Relaxed point defects in BaSiO3 (C2/c)

Each is one defect in a periodic cell, named by the atoms that it adds and removes. Nearby atoms may have rearranged, and its site needn't be the most stable one. Unless it was free, the lattice is the bulk crystal's, which may come from another functional.

One Si vacancy (Ba18O54Si17, net moment 2 μB), relaxed in r2SCAN:
89
Lattice="4.2031 0 -10.5358 -17.1821 0 10.552 -1.9166 11.2705 21.0634" pbc="T T T"
Ba 3.135 1.778 -5.38
O 1.026 0.553 -3.983
O -3.231 0.68 -4.032
O 2.384 2.371 -2.675
Si -6.965 0.289 -2.624
Si -3.853 0.261 -2.62
O -5.404 0.901 -2.594
Si 1.056 1.358 -2.599
O -0.261 2.374 -2.586
O -3.172 0.641 -1.228
O -7.628 0.662 -1.221
Ba -5.313 2.001 0.024
Ba -1.221 1.794 0.146
O -3.371 3.147 1.295
O -6.231 1.396 2.623
Si -7.542 2.427 2.641
O 0.437 5.408 2.606
O -8.877 1.416 2.66
O -1.19 2.568 2.668
Si -2.567 3.41 2.689
O -2.26 5.072 2.662
O -7.525 3.192 4.043
O -3.328 3.158 4.105
Ba 1.096 5.746 5.133
Ba -3.217 5.704 5.224
Ba -5.311 1.911 5.283
Ba -9.543 1.918 5.403
O -11.813 0.719 6.511
O -9.691 4.322 6.464
O -0.889 4.417 6.489
O 1.092 8.171 6.5
O -5.43 4.423 6.625
Si -1.583 4.035 7.876
O -3.133 4.663 7.889
Si -9.673 5.092 7.871
Si -4.685 4.038 7.987
O -9.663 4.299 9.257
O -13.922 4.36 9.331
O -3.148 8.11 9.314
O -16.063 0.635 9.382
O -5.264 4.394 9.435
Ba -13.766 1.801 10.409
Ba -11.836 5.556 10.53
Ba -7.435 5.614 10.605
Ba -3.106 5.821 10.632
Ba -0.955 9.384 10.553
O -9.548 6.857 11.715
O -11.775 3.193 11.775
O -0.966 6.865 11.796
O -5.384 6.985 11.77
O 1.226 10.67 11.761
O -15.679 2.896 12.576
Si -10.173 7.23 13.132
Si -5.183 6.172 13.165
O -11.726 6.601 13.178
Si -13.276 7.233 13.217
O -15.66 2.91 13.779
O -9.488 6.854 14.527
O -3.023 10.621 14.527
O -13.906 6.861 14.633
O -5.329 6.99 14.565
Ba -11.621 5.564 15.815
Ba -5.182 9.277 15.771
Ba -9.542 9.373 15.805
Ba -0.961 9.483 15.801
O -7.371 8.088 17.049
O -11.647 8.162 16.998
O -15.187 6.126 18.435
O -12.55 6.117 18.409
Si -12.304 7.776 18.402
O -13.859 8.411 18.425
Si -7.352 8.862 18.441
O -8.665 9.903 18.433
O -6.019 9.88 18.43
Si -15.415 7.783 18.453
O -11.626 8.175 19.793
O -16.063 8.173 19.857
Ba -9.57 9.267 21.09
Ba -13.761 9.479 21.052
O -7.267 10.62 22.262
O -11.712 10.653 22.341
O -17.253 8.894 23.742
O -14.608 8.891 23.688
Si -15.93 9.913 23.717
O -9.474 10.393 23.702
Si -11.025 11.022 23.738
Si -7.91 11.005 23.67
O -15.904 10.668 25.124
O -11.666 10.659 25.154
